Relaxed structures: P63/mmc WS2(0001) on P63/mmc WSe2(0001)

7 cells of WS2(0001) on 7 of WSe2(0001), with [5-1-40] along [5-4-10]; the film is strained by +4.2% and +4.2% in the plane and −1.4% along its normal. The learned potential PET-MAD placed the film on the substrate, for up to three pairs of terminations. DFT then relaxed up to 6 Å on each side of the interface, with the rest of the substrate held and the rest of the film rigid, and the same atoms of each slab alone.

The interface (56 S, 56 Se and 56 W atoms), relaxed in r2SCAN+rVV10:
168
Lattice="-1.6497 8.5719 0 -6.5986 -5.7146 0 0 0 61.44" pbc="T T F"
Se -6.592 -1.912 6.764
Se -3.293 -1.912 6.764
Se -4.942 0.946 6.764
Se -1.643 0.946 6.764
Se -6.592 3.803 6.764
Se -3.293 3.803 6.764
Se -1.643 6.66 6.764
W -6.595 -3.817 8.427
W -4.945 -0.959 8.427
W -1.646 -0.959 8.427
W -6.595 1.898 8.427
W -3.296 1.898 8.427
W -4.945 4.755 8.427
W -1.646 4.755 8.427
Se -6.595 -1.912 10.088
Se -3.296 -1.912 10.088
Se -4.945 0.945 10.088
Se -1.646 0.945 10.088
Se -6.595 3.803 10.088
Se -3.296 3.803 10.088
Se -1.646 6.66 10.088
Se -6.599 -3.81 13.404
Se -4.949 -0.952 13.404
Se -1.65 -0.952 13.404
Se -6.599 1.905 13.404
Se -3.299 1.905 13.404
Se -4.949 4.762 13.404
Se -1.65 4.762 13.404
W -6.599 -1.905 15.07
W -3.299 -1.905 15.07
W -4.949 0.952 15.07
W -1.65 0.952 15.07
W -6.599 3.81 15.07
W -3.299 3.81 15.07
W -1.65 6.667 15.07
Se -6.599 -3.81 16.736
Se -4.949 -0.952 16.736
Se -1.65 -0.952 16.736
Se -6.599 1.905 16.736
Se -3.299 1.905 16.736
Se -4.949 4.762 16.736
Se -1.65 4.762 16.736
Se -6.599 -1.905 19.945
Se -3.299 -1.905 19.945
Se -4.949 0.952 19.945
Se -1.65 0.952 19.945
Se -6.599 3.81 19.945
Se -3.299 3.81 19.945
Se -1.65 6.667 19.945
W -6.599 -3.81 21.611
W -4.949 -0.952 21.611
W -1.65 -0.952 21.611
W -6.599 1.905 21.611
W -3.299 1.905 21.611
W -4.949 4.762 21.611
W -1.65 4.762 21.611
Se -6.599 -1.905 23.278
Se -3.299 -1.905 23.278
Se -4.949 0.952 23.278
Se -1.65 0.952 23.278
Se -6.599 3.81 23.278
Se -3.299 3.81 23.278
Se -1.65 6.667 23.278
Se -6.62 -3.797 26.556
Se -4.966 -0.94 26.554
Se -1.666 -0.94 26.556
Se -6.621 1.917 26.554
Se -3.319 1.912 26.555
Se -4.967 4.774 26.554
Se -1.667 4.771 26.553
W -6.615 -1.893 28.22
W -3.316 -1.89 28.219
W -4.973 0.963 28.22
W -1.669 0.962 28.225
W -6.622 3.821 28.218
W -3.316 3.815 28.217
W -1.669 6.673 28.221
Se -6.618 -3.79 29.887
Se -4.965 -0.937 29.887
Se -1.663 -0.944 29.889
Se -6.625 1.919 29.885
Se -3.327 1.911 29.886
Se -4.966 4.774 29.869
Se -1.666 4.766 29.886
S -6.494 -5.072 33.285
S -6.028 -1.804 33.281
S -2.965 -0.573 33.284
S -5.542 1.463 33.284
S -2.482 2.696 33.286
S -5.083 4.73 33.301
S -2.02 5.964 33.283
W -4.141 -2.07 34.808
W -1.077 -0.846 34.807
W -6.729 -0.03 34.802
W -3.663 1.196 34.807
W -0.6 2.416 34.806
W -6.258 3.231 34.809
W -3.193 4.462 34.809
S -6.494 -5.068 36.328
S -6.025 -1.799 36.326
S -2.961 -0.574 36.328
S -5.55 1.462 36.326
S -2.485 2.692 36.328
S -5.081 4.731 36.33
S -2.015 5.958 36.326
S -4.138 -2.065 39.429
S -1.074 -0.84 39.429
S -6.73 -0.024 39.429
S -3.666 1.201 39.429
S -0.603 2.425 39.429
S -6.259 3.242 39.429
S -3.195 4.466 39.429
W -6.494 -5.057 40.955
W -6.023 -1.792 40.955
W -2.959 -0.567 40.955
W -5.551 1.474 40.955
W -2.488 2.698 40.955
W -5.08 4.739 40.955
W -2.017 5.964 40.955
S -4.138 -2.065 42.482
S -1.075 -0.841 42.482
S -6.73 -0.024 42.482
S -3.667 1.2 42.482
S -0.603 2.425 42.482
S -6.259 3.241 42.482
S -3.195 4.466 42.482
S -6.511 -5.088 45.552
S -6.04 -1.823 45.552
S -2.977 -0.598 45.552
S -5.569 1.443 45.552
S -2.505 2.667 45.552
S -5.098 4.708 45.552
S -2.034 5.933 45.552
W -4.154 -2.095 47.078
W -1.09 -0.871 47.078
W -6.746 -0.054 47.078
W -3.683 1.17 47.078
W -0.619 2.395 47.078
W -6.275 3.211 47.078
W -3.211 4.436 47.078
S -6.511 -5.09 48.604
S -6.04 -1.824 48.604
S -2.976 -0.6 48.604
S -5.569 1.441 48.604
S -2.505 2.666 48.604
S -5.098 4.707 48.604
S -2.034 5.931 48.604
S -4.143 -2.089 51.675
S -1.08 -0.864 51.675
S -6.736 -0.048 51.675
S -3.672 1.177 51.675
S -0.608 2.401 51.675
S -6.264 3.218 51.675
S -3.201 4.442 51.675
W -6.5 -5.082 53.201
W -6.029 -1.817 53.201
W -2.966 -0.592 53.201
W -5.558 1.449 53.201
W -2.494 2.673 53.201
W -5.087 4.714 53.201
W -2.023 5.939 53.201
S -4.143 -2.09 54.727
S -1.079 -0.866 54.727
S -6.735 -0.049 54.727
S -3.671 1.175 54.727
S -0.608 2.4 54.727
S -6.264 3.216 54.727
S -3.2 4.441 54.727

The strained slab of P63/mmc WS2(0001) alone (56 S and 28 W atoms), relaxed in r2SCAN+rVV10:
84
Lattice="-1.6497 8.5719 0 -6.5986 -5.7146 0 0 0 34.56" pbc="T T F"
S -6.503 -5.079 6.564
S -6.031 -1.814 6.564
S -2.968 -0.589 6.564
S -5.56 1.452 6.564
S -2.497 2.676 6.564
S -5.089 4.717 6.564
S -2.025 5.942 6.564
W -4.146 -2.086 8.085
W -1.082 -0.861 8.085
W -6.738 -0.045 8.085
W -3.674 1.18 8.085
W -0.611 2.405 8.085
W -6.267 3.221 8.085
W -3.203 4.446 8.085
S -6.503 -5.08 9.606
S -6.031 -1.814 9.606
S -2.968 -0.59 9.606
S -5.56 1.451 9.606
S -2.496 2.676 9.606
S -5.089 4.717 9.606
S -2.025 5.941 9.606
S -4.14 -2.086 12.691
S -1.076 -0.861 12.691
S -6.732 -0.045 12.691
S -3.668 1.179 12.691
S -0.605 2.404 12.691
S -6.261 3.22 12.691
S -3.197 4.445 12.691
W -6.496 -5.078 14.218
W -6.025 -1.813 14.218
W -2.961 -0.588 14.218
W -5.553 1.453 14.218
W -2.49 2.677 14.218
W -5.082 4.718 14.218
W -2.018 5.943 14.218
S -4.14 -2.086 15.744
S -1.076 -0.862 15.744
S -6.732 -0.045 15.744
S -3.669 1.179 15.744
S -0.605 2.404 15.744
S -6.261 3.22 15.744
S -3.197 4.445 15.744
S -6.513 -5.109 18.815
S -6.042 -1.844 18.815
S -2.978 -0.619 18.815
S -5.571 1.422 18.815
S -2.507 2.646 18.815
S -5.099 4.687 18.815
S -2.036 5.912 18.815
W -4.156 -2.116 20.34
W -1.092 -0.892 20.34
W -6.748 -0.076 20.34
W -3.685 1.149 20.34
W -0.621 2.374 20.34
W -6.277 3.19 20.34
W -3.213 4.414 20.34
S -6.513 -5.111 21.866
S -6.042 -1.845 21.866
S -2.978 -0.621 21.866
S -5.571 1.42 21.866
S -2.507 2.645 21.866
S -5.099 4.686 21.866
S -2.036 5.91 21.866
S -4.145 -2.11 24.937
S -1.082 -0.885 24.937
S -6.738 -0.069 24.937
S -3.674 1.156 24.937
S -0.61 2.38 24.937
S -6.266 3.197 24.937
S -3.203 4.421 24.937
W -6.503 -5.104 26.463
W -6.031 -1.838 26.463
W -2.968 -0.614 26.463
W -5.56 1.427 26.463
W -2.496 2.652 26.463
W -5.089 4.693 26.463
W -2.025 5.917 26.463
S -4.145 -2.112 27.99
S -1.081 -0.887 27.99
S -6.737 -0.071 27.99
S -3.673 1.154 27.99
S -0.61 2.378 27.99
S -6.266 3.195 27.99
S -3.202 4.419 27.99
